Relaxed structures from a DFT study of these cases:
- an O vacancy with added N near the interface of amorphous SiO2 on amorphous InGaZnO4
- an O vacancy near the interface of amorphous SiO2 on amorphous InGaZnO4

They can include metastable forms and reference structures, such as a clean host or a free molecule. Learned potentials proposed many of the starting structures, and made any amorphous part.

A periodic cell (Ga20In20NO149Si35Zn20, charge +4, net moment 1 μB), relaxed in HSE06:
245
Lattice="11 0 0 0 11 0 0 0 26.3236" pbc="T T T"
O 6.908 4.537 0.016
Si 9.357 10.045 0.058
O 4.757 10.291 0.113
O 7.664 9.941 0.208
O 9.848 0.5 0.381
Zn 8.959 2.096 0.36
O 6.785 1.89 0.489
Zn 0.469 5.832 0.494
O 1.612 7.476 0.496
O 4.71 3.708 0.63
Ga 6.315 0.132 0.715
O 2.183 2.457 0.738
O 2.122 10.371 0.836
In 5.415 5.788 0.895
O 9.565 6.056 0.965
O 6.614 7.484 1.111
O 10.063 9.033 1.145
In 8.6 7.627 1.748
Ga 0.998 8.762 1.817
O 9.223 3.228 1.939
Zn 3.073 3.833 1.934
O 1.16 4.737 2.114
In 1.969 0.973 2.197
O 6.101 10.841 2.514
Ga 10.812 3.591 2.722
O 4.361 5.42 2.699
Zn 4.678 9.401 2.658
O 2.823 8.464 2.814
Zn 7.952 2.421 3.022
O 0.132 7.508 3.057
O 0.796 10.246 3.172
O 0.547 2.026 3.319
O 3.558 10.949 3.392
O 3.267 2.549 3.483
O 6.195 2.875 3.493
O 8.212 8.565 3.564
Zn 0.959 5.91 3.737
Ga 5.566 4.555 3.831
Zn 3.739 7.016 3.767
Zn 7.549 10.347 3.782
O 7.048 5.641 3.858
In 5.097 1.211 4.031
O 8.584 0.984 4.147
Ga 2.316 9.784 4.118
O 5.202 8.278 4.28
O 10.447 4.484 4.384
In 10.674 0.651 4.598
In 10.03 8.175 4.648
Zn 6.933 7.457 4.755
O 2.433 6.176 4.984
In 8.533 4.955 5.114
Ga 2.658 2.175 5.196
O 6.348 10.958 5.306
O 1.727 0.61 5.495
O 4.837 4.661 5.53
O 10.11 9.943 5.601
O 8.704 6.93 5.732
O 2.674 9.062 5.725
O 4.369 1.899 5.986
Zn 5.157 9.396 5.951
O 7.454 3.428 6.17
O 1.868 3.533 6.24
Zn 10.899 3.558 6.16
O 0.25 7.267 6.156
In 7.847 1.229 6.268
Ga 3.145 4.972 6.268
O 9.992 1.807 6.362
Ga 1.996 7.574 6.554
Ga 5.559 3.459 6.798
O 6.309 8.012 6.905
O 9.565 4.776 7.126
In 2.2 10.518 7.298
O 3.256 6.464 7.424
Ga 10.086 6.592 7.394
Zn 10.028 10.194 7.447
O 4.357 10.131 7.584
O 6.228 1.92 7.777
O 3.865 3.886 7.838
O 8.146 10.547 7.752
Ga 4.73 0.883 7.921
Zn 5.265 6.707 7.92
Ga 7.536 8.82 7.986
Ga 8.077 4.074 8.089
O 6.31 4.83 8.153
O 1.753 8.641 8.246
Zn 10.391 1.713 8.344
O 0.419 0.032 8.367
O 2.93 1.222 8.399
O 8.918 7.594 8.448
Ga 2.354 2.977 8.452
O 0.499 6.138 8.66
O 8.559 2.385 8.777
O 0.537 3.243 8.781
In 2.396 6.991 9.447
Ga 7.173 1.393 9.613
Zn 4.791 4.212 9.568
Ga 10.823 4.752 9.64
O 4.59 7.594 9.564
O 5.556 0.434 9.689
O 8.899 5.067 9.72
O 7.134 8.708 9.837
Zn 0.956 9.643 9.968
In 4.861 9.553 10.033
Ga 8.131 6.919 10.096
O 2.998 3.051 10.256
O 6.329 3.1 10.437
O 3.669 5.549 10.471
O 2.865 10.209 10.786
O 10.422 10.522 10.772
In 2.59 1.202 10.972
O 8.106 0.745 11.122
O 6.751 6.004 11.101
O 1.461 8.021 11.102
In 8.603 9.635 11.094
O 0.578 5.098 11.276
Ga 4.94 6.672 11.431
O 9.176 7.521 11.487
In 7.992 4.332 11.554
Zn 2.523 4.406 11.556
Ga 10.061 1.175 11.688
N 6.224 2.914 11.791
O 9.502 3.037 11.757
O 0.843 1.781 11.98
O 4.774 8.551 11.998
O 5.041 2.476 12.065
In 0.153 6.94 12.384
Zn 0.049 3.864 12.791
In 2.652 8.982 12.769
O 7.532 9.52 12.883
O 3.246 1.073 13.01
O 4.333 5.974 13.022
O 5.742 0.203 13.26
O 9.736 0.181 13.321
Zn 7.702 0.536 13.279
Si 4.746 1.447 13.428
O 2.176 4.44 13.421
Ga 5.74 9.225 13.484
O 10.009 5.483 13.583
O 2.003 7.089 13.583
Zn 8.44 7.931 13.597
O 10.306 8.495 13.609
O 1.189 10.316 13.747
Si 2.994 5.788 13.906
In 1.472 1.459 14.091
Si 10.62 10.002 14.07
O 10.736 2.654 14.297
O 6.549 7.752 14.386
O 4.048 9.361 14.435
O 7.972 2.112 14.482
O 4.882 2.32 14.708
O 6.476 5.148 14.927
Si 9.406 2.541 15.18
Si 9.682 5.466 15.185
O 8.576 6.659 15.372
In 6.455 3.259 15.484
O 3.406 5.701 15.48
Si 6.904 6.585 15.453
O 10.222 10.124 15.635
O 8.989 4.057 15.658
O 2.043 1.914 15.937
Si 4.061 9.722 16.04
O 10.991 5.655 16.079
O 5.367 10.677 16.203
O 9.705 1.58 16.426
O 2.747 10.482 16.548
O 7.85 10.804 16.619
Si 9.452 0.008 16.742
O 4.32 8.429 16.927
O 4.531 3.827 17.013
Si 3.508 5.138 16.983
O 6.491 6.938 16.956
Si 2.405 0.965 17.157
Si 6.442 0.229 17.254
O 6.238 1.912 17.269
O 2.032 4.778 17.527
Si 0.533 5.409 17.59
Si 5.207 7.426 17.817
O 3.724 1.479 17.981
Si 4.864 2.578 18.006
O 4.239 6.148 18.017
O 9.96 10.649 18.212
O 1.248 0.888 18.254
O 0.57 6.874 18.266
O 10.542 4.429 18.41
O 6.264 10.728 18.758
Si 10.909 0.634 19.097
O 5.798 8.147 19.143
O 10.04 1.98 19.309
O 5.333 3.066 19.446
O 2.563 8.042 19.573
Si 10.322 3.505 19.729
Si 1.126 7.305 19.711
Si 5.799 9.623 19.86
O 4.269 9.894 20.284
O 3.127 3.967 20.466
O 0.137 8.335 20.464
O 0.285 10.969 20.496
O 0.66 3.466 20.616
O 9.099 4.07 20.647
O 1.332 5.975 20.591
Si 4.699 3.823 20.729
Si 3.288 8.748 20.843
O 5.288 5.321 20.859
Si 1.756 4.516 21.101
O 6.67 9.758 21.201
Si 0.593 9.635 21.333
O 4.058 7.602 21.693
O 2.155 9.473 21.722
O 4.987 2.983 22.066
Si 5.011 6.362 22.064
Si 8.833 3.927 22.237
O 6.457 6.926 22.447
O 7.572 2.973 22.526
O 1.899 4.62 22.703
O 10.826 9.733 22.725
Si 6.743 10.329 22.736
O 8.885 7.979 22.804
O 6.081 0.796 22.864
O 10.212 3.427 22.921
Si 6.148 2.385 23.012
O 8.528 5.357 22.987
O 8.326 10.54 23.04
Si 7.854 6.824 23.196
O 4.349 5.514 23.302
Si 9.415 9.407 23.372
O 6.076 9.354 23.82
Si 2.912 5.011 23.883
Si 10.601 3.459 24.488
O 5.841 2.816 24.557
O 2.359 6.312 24.699
O 0.742 2.366 24.826
O 2.99 3.676 24.825
O 7.598 6.878 24.814
O 9.65 9.346 24.964
O 2.976 0.885 25.15
O 10.898 4.933 25.133
O 2.874 9.065 25.068
O 9.131 3.19 25.18
Si 2.25 2.343 25.43
In 8.728 5.248 25.611
In 6.2 8.408 25.569
Si 2.787 7.542 25.66
Si 3.168 10.441 25.899
Si 6.003 3.186 26.114
O 4.339 7.227 26.122

A periodic cell (Ga20In20NO149Si35Zn20, charge +3, net moment 2 μB), relaxed in HSE06:
245
Lattice="11 0 0 0 11 0 0 0 26.3236" pbc="T T T"
O 6.91 4.534 -0.001
O 4.777 10.277 0.022
Si 9.354 10.052 0.097
O 7.662 9.942 0.196
O 6.763 1.873 0.422
Zn 8.909 2.102 0.437
O 9.825 0.503 0.471
Zn 0.453 5.792 0.541
O 1.581 7.464 0.496
O 4.692 3.72 0.571
Ga 6.297 0.128 0.692
O 2.181 2.47 0.707
O 2.156 10.398 0.797
In 5.4 5.779 0.875
O 9.545 6.01 0.98
O 6.623 7.457 1.102
O 10.024 8.997 1.166
In 8.592 7.576 1.788
Zn 3.035 3.83 1.93
Ga 0.945 8.696 1.86
In 1.905 0.967 2.148
O 9.13 3.167 2.06
O 1.08 4.694 2.164
O 6.03 10.786 2.468
Zn 4.581 9.38 2.65
O 4.318 5.395 2.657
Ga 10.728 3.56 2.802
O 2.724 8.443 2.828
O 0.042 7.44 3.07
O 0.746 10.235 3.093
Zn 7.871 2.363 3.186
O 6.04 2.816 3.229
O 0.512 1.998 3.361
O 3.487 10.926 3.354
O 3.169 2.528 3.451
O 8.164 8.491 3.621
Zn 3.672 6.977 3.728
Ga 5.529 4.485 3.769
Zn 0.856 5.847 3.814
Zn 7.404 10.248 3.778
O 6.988 5.597 3.903
In 5.013 1.195 3.99
Ga 2.227 9.813 4.137
O 8.538 0.817 4.152
O 5.134 8.234 4.235
O 10.352 4.437 4.467
In 10.608 0.555 4.558
In 9.962 8.067 4.7
Zn 6.836 7.393 4.786
O 2.405 6.114 4.963
Ga 2.509 2.127 5.132
In 8.4 4.865 5.242
O 6.208 10.91 5.256
O 1.675 0.504 5.429
O 4.742 4.55 5.442
O 10.488 9.774 5.617
O 7.255 3.167 5.727
O 2.647 8.99 5.694
O 8.632 6.876 5.824
O 4.199 1.806 5.914
Zn 5.037 9.353 5.922
O 0.197 7.014 6.129
Zn 10.768 3.472 6.241
Ga 3.108 4.895 6.247
In 7.8 1.163 6.263
O 1.789 3.477 6.273
O 9.987 1.667 6.356
Ga 1.93 7.486 6.487
Ga 5.616 3.486 6.725
O 6.183 7.959 6.875
O 9.374 4.653 7.206
In 2.013 10.415 7.268
O 3.181 6.378 7.416
Ga 9.959 6.466 7.382
Zn 9.984 10.1 7.385
O 8.121 10.357 7.455
O 6.083 1.797 7.624
O 4.262 10.105 7.598
Ga 4.452 0.933 7.662
O 3.888 3.825 7.819
O 6.403 4.904 7.81
Zn 5.189 6.613 7.89
Ga 7.415 8.745 7.971
O 1.64 8.535 8.142
O 2.686 1.197 8.237
Zn 10.264 1.611 8.414
Ga 2.27 2.967 8.357
Ga 7.938 4.054 8.505
O 8.783 7.506 8.502
O 0.284 10.898 8.464
O 8.407 2.247 8.574
O 0.35 6.095 8.722
O 0.455 3.171 8.779
Ga 6.712 1.541 9.416
In 2.262 6.975 9.398
O 4.525 7.581 9.548
O 4.968 0.712 9.703
Zn 4.67 4.082 9.676
Ga 10.796 4.645 9.678
O 6.916 9.09 9.73
In 4.761 9.622 9.834
O 8.93 4.956 9.858
O 6.447 3.351 10.004
Zn 0.839 9.721 10.095
O 2.979 3.065 10.172
Ga 8.498 6.734 10.165
O 3.506 5.564 10.492
O 2.769 10.158 10.752
O 7.51 0.871 10.927
In 2.977 1.165 10.886
O 10.268 10.639 10.886
In 8.333 9.944 11.018
O 6.693 6.168 11.098
O 1.386 8.02 11.069
O 0.505 5.02 11.348
Ga 4.691 6.812 11.36
Zn 2.371 4.32 11.53
O 9.211 7.631 11.517
O 9.549 2.674 11.707
In 7.537 2.855 11.764
Ga 10.51 1.088 12.02
O 1.2 1.789 12.042
N 7.111 5.36 12.002
O 4.747 8.651 11.974
In 0.2 6.976 12.44
Zn 10.579 3.956 12.727
In 2.694 9.002 12.778
O 3.625 1.36 12.864
O 7.617 9.557 12.909
O 5.954 2.779 12.998
O 4.478 6.015 12.995
O 9.859 0.147 13.527
O 5.918 0.162 13.528
O 2.463 4.306 13.457
O 2.117 6.985 13.491
Zn 8.526 7.922 13.488
Ga 5.784 9.212 13.486
Si 5.059 1.53 13.583
O 10.088 5.603 13.67
O 10.388 8.462 13.738
O 1.324 10.24 13.703
Si 3.159 5.758 13.888
Zn 7.871 0.269 13.959
In 1.975 2.216 14.023
O 10.836 2.751 14.225
Si 10.82 9.955 14.191
O 6.67 7.704 14.274
O 8.134 2.165 14.542
O 4.132 9.295 14.483
O 4.782 2.047 15.067
Si 9.578 2.618 15.225
O 6.481 5.217 15.247
In 6.386 3.275 15.267
Si 9.774 5.562 15.273
O 3.514 5.711 15.469
Si 6.989 6.685 15.508
O 8.648 6.71 15.497
O 9.164 4.117 15.715
O 10.432 10.085 15.767
O 2.023 2.118 15.998
O 0.111 5.781 16.119
Si 4.114 9.764 16.058
O 5.516 10.556 16.287
O 9.919 1.603 16.415
O 2.839 10.659 16.414
O 7.988 10.902 16.504
Si 9.61 0.049 16.761
O 6.523 7.321 16.898
O 4.59 3.849 17.024
Si 3.629 5.181 16.992
Si 2.47 1.082 17.119
O 4.175 8.519 17.06
Si 6.575 0.246 17.262
O 6.33 1.898 17.295
O 2.142 4.894 17.557
Si 0.648 5.529 17.624
Si 5.224 7.561 17.826
O 3.782 1.53 17.993
Si 4.965 2.593 17.985
O 4.404 6.184 17.993
O 1.313 0.895 18.22
O 0.686 6.997 18.29
O 9.978 10.736 18.281
O 10.645 4.556 18.442
O 6.485 10.724 18.773
Si 10.991 0.715 19.109
O 5.823 8.2 19.191
O 10.145 2.08 19.291
O 5.415 3.114 19.43
O 2.683 8.143 19.615
Si 10.396 3.602 19.734
Si 1.245 7.408 19.737
Si 5.92 9.676 19.885
O 4.401 9.999 20.335
O 3.183 4.01 20.422
O 0.373 0.071 20.521
O 0.251 8.43 20.492
O 0.715 3.555 20.643
O 1.442 6.059 20.588
Si 4.754 3.865 20.699
O 9.159 4.139 20.651
O 5.316 5.372 20.872
Si 3.403 8.856 20.884
Si 1.839 4.588 21.084
O 6.797 9.78 21.223
Si 0.69 9.737 21.36
O 4.138 7.686 21.739
O 2.257 9.593 21.744
O 5.016 3.007 22.032
Si 5.068 6.415 22.082
Si 8.874 3.974 22.236
O 6.532 6.957 22.437
O 7.593 3.04 22.496
O 1.978 4.676 22.681
O 10.9 9.799 22.744
O 6.148 0.829 22.843
O 8.958 8.03 22.838
Si 6.825 10.365 22.753
O 10.221 3.432 22.942
Si 6.179 2.422 22.982
O 8.592 5.403 23.003
O 8.402 10.597 23.076
Si 7.916 6.874 23.212
O 4.408 5.571 23.328
Si 9.493 9.463 23.402
O 6.152 9.379 23.819
Si 2.965 5.04 23.885
O 5.852 2.859 24.515
Si 10.609 3.445 24.512
O 2.379 6.316 24.71
O 0.766 2.358 24.8
O 3.013 3.683 24.792
O 7.634 6.909 24.822
O 2.852 9.063 25.047
O 9.725 9.407 24.992
O 3.004 0.901 25.106
O 10.91 4.922 25.15
O 9.155 3.164 25.227
Si 2.273 2.352 25.402
In 8.729 5.24 25.602
In 6.206 8.425 25.579
Si 2.771 7.554 25.673
Si 3.178 10.451 25.858
Si 5.996 3.19 26.084
O 4.324 7.26 26.151

A periodic cell (Ga20In20NO149Si35Zn20, charge +2, net moment 1 μB), relaxed in HSE06:
245
Lattice="11 0 0 0 11 0 0 0 26.3236" pbc="T T T"
O 6.879 4.545 0.02
Si 9.314 10.08 0.098
O 4.737 10.29 0.063
O 7.621 9.953 0.194
O 9.752 0.545 0.449
O 6.703 1.886 0.391
O 1.574 7.473 0.515
Zn 8.83 2.146 0.551
O 4.645 3.758 0.564
Zn 0.44 5.805 0.553
Ga 6.269 0.147 0.708
O 2.175 2.468 0.73
O 2.116 10.401 0.826
In 5.387 5.801 0.896
O 9.535 6.035 0.993
O 6.621 7.471 1.112
O 10.01 9.041 1.166
In 8.597 7.606 1.807
Ga 0.967 8.735 1.875
Zn 3.029 3.842 1.952
In 1.929 0.986 2.199
O 9.08 3.202 2.161
O 1.077 4.707 2.16
O 6.052 10.792 2.486
O 4.317 5.414 2.672
Zn 4.613 9.384 2.677
Ga 10.721 3.581 2.82
O 2.745 8.459 2.847
O 0.058 7.471 3.075
O 0.776 10.251 3.136
O 6.016 2.827 3.187
O 0.487 2.005 3.343
Zn 7.878 2.462 3.427
O 3.522 10.935 3.375
O 3.159 2.532 3.471
O 8.187 8.512 3.631
Ga 5.55 4.499 3.761
Zn 0.882 5.875 3.812
Zn 3.688 6.993 3.763
Zn 7.453 10.277 3.78
O 7.006 5.615 3.901
In 5.055 1.2 4.016
O 8.578 0.815 4.203
Ga 2.263 9.825 4.168
O 5.156 8.241 4.25
O 10.401 4.489 4.478
In 10.651 0.582 4.596
In 9.991 8.091 4.723
Zn 6.865 7.406 4.797
O 2.418 6.124 4.977
Ga 2.604 2.145 5.195
In 8.435 4.918 5.266
O 6.258 10.908 5.274
O 4.763 4.549 5.432
O 1.742 0.535 5.464
O 7.351 3.147 5.57
O 10.492 9.802 5.636
O 2.696 9.006 5.724
O 8.659 6.904 5.821
Zn 5.096 9.368 5.941
O 4.294 1.829 5.955
Zn 10.841 3.52 6.22
O 0.227 7.064 6.169
In 7.848 1.148 6.307
O 1.853 3.488 6.314
Ga 3.151 4.926 6.269
O 10.033 1.728 6.358
Ga 1.956 7.522 6.537
Ga 5.668 3.469 6.676
O 6.249 7.976 6.865
O 9.443 4.653 7.216
In 2.208 10.472 7.302
O 3.231 6.417 7.41
Zn 10.097 10.132 7.433
Ga 10.05 6.465 7.457
O 8.218 10.369 7.527
O 6.248 1.918 7.61
O 4.358 10.144 7.613
O 6.518 4.914 7.671
Ga 4.712 0.94 7.823
O 3.957 3.877 7.853
Zn 5.262 6.625 7.905
Ga 7.532 8.722 7.929
O 1.7 8.58 8.203
O 2.913 1.234 8.379
Zn 10.411 1.665 8.36
Ga 2.381 3.004 8.414
O 0.462 10.995 8.382
Ga 7.989 4.043 8.462
O 8.873 7.504 8.491
O 8.56 2.237 8.674
O 0.457 6.056 8.72
O 0.563 3.193 8.847
In 2.383 6.967 9.431
O 4.556 7.611 9.506
O 5.487 0.559 9.653
Ga 7.079 1.546 9.726
Zn 4.778 4.041 9.703
Ga 10.813 4.668 9.74
O 8.91 5.05 9.847
O 7.091 8.821 9.77
O 6.593 3.369 9.932
In 4.885 9.592 9.935
Zn 0.916 9.65 9.976
Ga 8.139 6.901 10.155
O 3.061 3.055 10.259
O 3.666 5.543 10.461
O 2.858 10.192 10.737
O 10.347 10.584 10.689
In 2.602 1.185 10.88
O 6.691 6.082 10.985
In 8.533 9.708 11.048
O 1.438 8.035 11.069
O 8.021 0.813 11.181
O 0.611 5.093 11.334
Ga 4.939 6.712 11.364
In 7.739 4.139 11.53
O 9.176 7.597 11.496
O 9.526 3.041 11.605
Zn 2.536 4.398 11.581
Ga 10.069 1.213 11.664
O 0.883 1.763 11.93
O 4.781 8.598 11.947
O 5.512 2.648 12.393
In 0.176 6.971 12.391
In 2.692 9.002 12.727
Zn 10.913 3.894 12.765
O 3.334 1.228 12.876
O 7.551 9.533 12.874
N 6.327 3.534 12.991
O 4.394 6.052 13.01
O 5.734 0.174 13.235
O 9.766 0.183 13.271
Zn 7.706 0.531 13.29
Si 4.814 1.473 13.449
O 2.284 4.456 13.449
O 2.044 7.12 13.54
Zn 8.478 7.931 13.53
Ga 5.761 9.209 13.459
O 10.067 5.555 13.614
O 10.352 8.522 13.628
O 1.24 10.363 13.707
Si 3.056 5.837 13.887
In 1.552 1.544 14.009
Si 10.667 10.044 14.046
O 10.732 2.65 14.241
O 6.609 7.702 14.313
O 4.086 9.329 14.442
O 8.018 2.028 14.545
O 4.824 2.101 14.883
Si 9.434 2.546 15.183
In 6.397 3.336 15.211
Si 9.713 5.503 15.202
O 8.621 6.696 15.419
O 6.381 5.276 15.538
O 3.423 5.802 15.473
O 9.009 4.08 15.585
Si 6.959 6.733 15.577
O 10.262 10.193 15.612
O 1.987 1.998 15.899
Si 4.074 9.754 16.032
O 0.016 5.667 16.112
O 5.438 10.61 16.228
O 2.766 10.586 16.431
O 9.785 1.632 16.456
Si 9.501 0.058 16.744
O 7.902 10.849 16.683
O 4.468 3.837 16.966
Si 3.586 5.217 16.96
O 6.59 7.454 16.963
O 4.179 8.508 17.026
Si 2.424 1.043 17.091
Si 6.468 0.271 17.266
O 6.255 1.928 17.254
O 2.107 4.94 17.572
Si 0.578 5.473 17.615
Si 5.228 7.578 17.827
O 3.743 1.509 17.933
Si 4.889 2.612 17.929
O 4.435 6.18 17.954
O 1.297 0.94 18.227
O 10.033 10.671 18.205
O 0.537 6.945 18.285
O 10.622 4.461 18.448
O 6.249 10.781 18.783
Si 10.972 0.668 19.079
O 5.73 8.219 19.23
O 10.089 2.004 19.32
O 5.318 3.129 19.384
O 2.554 8.074 19.614
Si 10.363 3.526 19.749
Si 1.104 7.355 19.73
Si 5.769 9.708 19.899
O 3.127 4.054 20.443
O 4.24 9.963 20.36
O 0.367 0.008 20.481
O 0.119 8.383 20.492
O 1.284 6.008 20.591
O 0.678 3.479 20.67
Si 4.7 3.865 20.677
O 9.133 4.085 20.665
O 5.307 5.351 20.868
Si 3.285 8.777 20.884
Si 1.759 4.566 21.103
O 6.657 9.835 21.23
Si 0.595 9.682 21.352
O 4.057 7.621 21.72
O 2.141 9.468 21.781
O 4.97 2.988 21.998
Si 5.019 6.384 22.078
Si 8.829 3.952 22.249
O 7.542 3.022 22.506
O 6.465 6.955 22.457
O 1.904 4.685 22.699
O 10.792 9.82 22.719
O 8.886 8.03 22.842
Si 6.72 10.374 22.774
O 6.058 0.84 22.913
Si 6.114 2.436 22.99
O 10.159 3.412 22.989
O 8.541 5.397 22.979
O 8.301 10.59 23.082
Si 7.86 6.859 23.213
O 4.357 5.531 23.315
Si 9.404 9.469 23.404
O 6.062 9.369 23.831
Si 2.913 5.03 23.892
O 5.787 2.925 24.505
Si 10.558 3.437 24.559
O 2.36 6.316 24.726
O 0.717 2.352 24.843
O 2.959 3.671 24.793
O 7.595 6.896 24.826
O 9.667 9.423 24.989
O 2.959 0.894 25.125
O 2.825 9.069 25.068
O 10.877 4.926 25.163
O 9.118 3.175 25.301
Si 2.232 2.345 25.427
In 8.7 5.253 25.636
In 6.187 8.435 25.597
Si 2.756 7.556 25.686
Si 3.144 10.452 25.888
Si 5.947 3.216 26.082
O 4.312 7.267 26.153

A periodic cell (Ga20In20NO149Si35Zn20, charge +1), relaxed in HSE06:
245
Lattice="11 0 0 0 11 0 0 0 26.3236" pbc="T T T"
O 6.872 4.553 0.003
Si 9.316 10.077 0.093
O 4.746 10.309 0.055
O 7.623 9.957 0.178
O 9.75 0.546 0.432
O 6.714 1.897 0.405
O 1.564 7.481 0.523
Zn 8.85 2.157 0.573
O 4.645 3.758 0.57
Zn 0.434 5.803 0.593
Ga 6.282 0.156 0.712
O 2.17 2.484 0.73
O 2.121 10.419 0.822
In 5.393 5.801 0.911
O 9.525 6.048 0.993
O 6.622 7.476 1.134
O 10.005 9.042 1.167
In 8.603 7.61 1.842
Ga 0.962 8.724 1.896
Zn 3.028 3.854 1.97
In 1.932 0.99 2.199
O 9.103 3.211 2.178
O 1.087 4.724 2.194
O 6.078 10.789 2.482
O 4.351 5.401 2.692
Zn 4.647 9.378 2.694
O 2.764 8.452 2.84
Ga 10.739 3.589 2.863
O 0.049 7.471 3.085
O 0.779 10.238 3.139
O 6.047 2.826 3.212
O 0.498 1.997 3.343
O 3.538 10.933 3.346
Zn 7.905 2.46 3.441
O 3.177 2.53 3.461
O 8.207 8.538 3.649
Ga 5.588 4.498 3.795
Zn 3.712 6.99 3.758
Zn 7.458 10.294 3.821
O 7.047 5.603 3.934
Zn 0.871 5.893 3.891
In 5.065 1.197 4.015
O 8.598 0.828 4.234
Ga 2.283 9.825 4.151
O 5.183 8.225 4.253
O 10.415 4.504 4.505
In 10.677 0.591 4.651
In 10.017 8.14 4.749
Zn 6.9 7.403 4.823
O 2.474 6.119 4.982
Ga 2.595 2.168 5.18
In 8.462 4.923 5.343
O 6.235 10.907 5.266
O 1.77 0.535 5.424
O 4.81 4.536 5.468
O 7.349 3.157 5.641
O 2.689 9.007 5.711
O 10.532 9.823 5.714
O 8.679 6.925 5.815
O 4.282 1.829 5.939
Zn 5.124 9.354 5.94
O 0.286 7.028 6.115
In 7.946 1.199 6.347
O 10.127 1.824 6.313
O 1.901 3.525 6.288
Zn 10.892 3.614 6.312
Ga 3.2 4.926 6.291
Ga 2.004 7.501 6.526
Ga 5.701 3.482 6.747
O 6.287 7.965 6.88
O 9.479 4.761 7.281
In 2.085 10.452 7.261
O 3.284 6.417 7.424
Ga 10.087 6.593 7.475
O 8.183 10.49 7.527
O 6.183 1.815 7.624
Zn 10.056 9.8 7.585
O 4.322 10.098 7.595
Ga 4.578 0.922 7.696
O 6.549 4.924 7.719
O 4.002 3.869 7.905
Zn 5.338 6.6 7.941
Ga 7.572 8.777 7.914
O 1.747 8.558 8.205
O 2.817 1.21 8.266
Zn 10.4 1.602 8.311
O 9.28 8.073 8.257
Ga 2.415 2.981 8.444
O 0.381 10.919 8.411
O 8.54 2.228 8.486
Ga 7.997 4.044 8.571
O 0.52 6.08 8.703
O 0.588 3.188 8.764
Ga 6.91 1.455 9.428
In 2.39 6.943 9.438
Ga 10.868 4.655 9.646
O 4.592 7.499 9.584
O 6.931 9.036 9.637
O 5.138 0.645 9.692
Zn 4.849 4.028 9.828
In 4.843 9.542 9.766
O 6.659 3.296 9.882
O 9.019 4.992 9.856
Zn 0.963 9.648 9.984
O 3.134 3.022 10.258
O 3.543 5.535 10.607
O 2.921 10.101 10.751
O 10.328 10.413 10.773
O 7.754 0.77 10.94
In 3.172 1.111 10.934
In 8.413 9.68 10.905
O 1.458 8.02 11.099
O 6.385 5.676 11.195
Ga 8.312 5.966 11.238
O 0.579 5.029 11.307
O 9.751 2.678 11.458
Ga 4.782 6.676 11.478
Zn 2.426 4.256 11.583
O 9.144 7.48 11.631
Ga 10.492 1 11.726
In 7.687 2.841 11.791
O 1.241 1.572 11.911
O 4.769 8.474 12.085
O 5.654 2.502 12.291
N 7.177 4.97 12.348
In 0.227 6.953 12.399
Zn 10.822 3.838 12.685
In 2.717 9.007 12.755
O 7.562 9.477 12.791
O 3.583 1.074 13.014
O 4.424 5.761 13.18
O 9.884 0.102 13.314
Zn 7.863 0.319 13.489
Si 5.077 1.549 13.488
O 2.259 4.299 13.482
O 2.123 7.003 13.498
O 5.914 0.155 13.631
O 10.165 5.538 13.592
Zn 8.54 7.992 13.615
Ga 5.758 9.228 13.554
O 10.45 8.465 13.697
O 1.334 10.316 13.783
O 8.178 2.208 13.91
In 1.752 1.596 13.986
In 5.796 4.279 13.958
Si 2.968 5.684 13.976
Si 10.779 9.981 14.121
O 10.845 2.626 14.168
O 6.655 7.841 14.469
O 4.045 9.273 14.505
O 5.058 2.541 14.736
Si 9.409 2.577 14.931
Si 9.745 5.487 15.165
O 8.656 6.694 15.392
O 9.057 4.068 15.466
O 6.365 5.341 15.536
O 3.33 5.682 15.546
Si 7.003 6.77 15.651
O 10.284 10.125 15.659
O 2.113 1.92 15.904
O 0.023 5.684 16.112
Si 4.029 9.687 16.097
O 9.562 1.592 16.19
O 5.325 10.621 16.286
O 7.826 10.749 16.538
O 2.704 10.464 16.565
Si 9.411 0.053 16.655
O 4.24 8.419 17.049
Si 2.442 0.978 17.142
O 4.344 3.753 17.055
Si 3.535 5.13 17.058
O 6.666 7.379 17.101
Si 6.445 0.205 17.273
O 6.26 1.807 17.391
Si 0.528 5.513 17.634
O 2.041 4.948 17.673
Si 4.913 2.544 17.938
Si 5.253 7.487 17.893
O 3.746 1.428 18.001
O 4.425 6.111 17.995
O 1.228 0.973 18.199
O 9.905 10.791 18.155
O 0.507 6.998 18.279
O 10.528 4.549 18.468
O 6.367 10.575 18.758
Si 10.892 0.726 19.038
O 10.041 2.077 19.286
O 5.692 8.099 19.331
O 5.3 3.106 19.409
O 2.544 8.103 19.603
Si 1.095 7.385 19.72
Si 10.304 3.588 19.751
Si 5.801 9.62 19.919
O 0.262 0.034 20.437
O 4.276 9.956 20.352
O 3.096 4.038 20.464
O 0.105 8.406 20.483
O 1.286 6.04 20.581
O 0.627 3.531 20.663
Si 4.676 3.859 20.675
O 9.084 4.121 20.694
O 5.257 5.361 20.869
Si 3.275 8.808 20.872
Si 1.735 4.59 21.1
Si 0.562 9.726 21.317
O 6.669 9.783 21.262
O 4.009 7.643 21.741
O 2.122 9.553 21.721
O 4.953 3.008 22.018
Si 4.982 6.4 22.073
Si 8.802 3.963 22.277
O 7.529 3.02 22.536
O 6.438 6.959 22.453
O 1.873 4.717 22.699
O 10.771 9.838 22.696
O 8.865 8.036 22.847
Si 6.708 10.366 22.787
O 6.04 0.834 22.889
Si 6.092 2.43 22.995
O 10.142 3.432 23.004
O 8.509 5.404 23.018
O 8.285 10.595 23.11
Si 7.826 6.874 23.224
O 4.333 5.549 23.318
Si 9.396 9.474 23.404
O 6.043 9.372 23.849
Si 2.89 5.048 23.891
O 5.769 2.897 24.518
Si 10.553 3.45 24.572
O 2.348 6.334 24.733
O 0.713 2.361 24.842
O 2.945 3.687 24.788
O 7.568 6.916 24.836
O 9.684 9.42 24.985
O 2.959 0.909 25.121
O 2.831 9.077 25.077
O 10.879 4.936 25.18
O 9.118 3.186 25.318
Si 2.228 2.359 25.43
In 8.695 5.271 25.635
In 6.173 8.445 25.622
Si 2.751 7.566 25.701
Si 3.15 10.468 25.89
Si 5.946 3.215 26.088
O 4.304 7.269 26.174
